Relaxed crystal structures

Tl3InSe4 (I-42m), relaxed in r2SCAN+rVV10:
{"group": "I-42m", "cell": {"a": 8.041, "c": 6.948}, "sites": [["In", "2a", 0, 0, 0], ["Tl", "2b", 0, 0, 0.5], ["Tl", "4c", 0, 0.5, 0], ["Se", "8i", 0.1767, 0.1767, 0.2418]]}

Rb2TlInSe4 (I-42m), relaxed in r2SCAN:
{"group": "I-42m", "cell": {"a": 8.391, "c": 7.125}, "sites": [["In", "2a", 0, 0, 0], ["Tl", "2b", 0, 0, 0.5], ["Rb", "4c", 0, 0.5, 0], ["Se", "8i", 0.1668, 0.1668, 0.2424]]}

Tl3InTeSe3 (Cm), relaxed in r2SCAN+rVV10:
{"group": "Cm", "cell": {"a": 7.03, "b": 11.593, "c": 6.766, "beta": 121.4}, "sites": [["In", "2a", 0, 0, 0], ["Tl", "2a", 0.5112, 0, 0.0041], ["Tl", "4b", 0.2589, 0.2508, 0.5142], ["Se", "2a", 0.0771, 0, 0.6599], ["Te", "2a", 0.4393, 0, 0.3826], ["Se", "4b", 0.7685, 0.1752, 0.0092]]}

Tl2InTaSe4 (I-42m), relaxed in r2SCAN+rVV10:
{"group": "I-42m", "cell": {"a": 7.873, "c": 7.769}, "sites": [["Ta", "2a", 0, 0, 0], ["In", "2b", 0, 0, 0.5], ["Tl", "4c", 0, 0.5, 0], ["Se", "8i", 0.1723, 0.1723, 0.1854]]}
